Relaxed surfaces of CsAlO2 (Cmce)

Miller indices refer to the conventional cell with roughly a = 5.8 Å, b = 12.2 Å, c = 8.1 Å. A slab's termination, or an adsorbate's site, needn't be the most stable one. Unless it was free, the lattice is the bulk crystal's, which may come from another functional.

A (010) slab (8 Al, 8 Cs and 16 O atoms), relaxed in r2SCAN:
32
Lattice="5.7836 0 0 0 8.1246 0 0 0 26.8991" pbc="T T F"
Cs 2.892 4.526 8.223
Cs 0 7.661 8.223
O 0 4.608 9.124
O 2.892 7.578 9.124
O 1.446 2.031 9.378
O 4.338 2.031 9.378
Al 2.892 1.132 9.769
Al 0 2.93 9.769
Al 0 5.216 10.818
Al 2.892 6.97 10.818
O 1.446 6.093 11.249
O 4.338 6.093 11.249
O 2.892 0.516 11.465
O 0 3.546 11.465
Cs 0 0.588 12.401
Cs 2.892 3.474 12.401
Cs 0 4.651 14.498
Cs 2.892 7.536 14.498
O 2.892 4.579 15.434
O 0 7.608 15.434
O 1.446 2.031 15.65
O 4.338 2.031 15.65
Al 0 1.154 16.081
Al 2.892 2.908 16.081
Al 2.892 5.194 17.13
Al 0 6.992 17.13
O 1.446 6.093 17.521
O 4.338 6.093 17.521
O 0 0.546 17.775
O 2.892 3.516 17.775
Cs 2.892 0.464 18.676
Cs 0 3.599 18.676
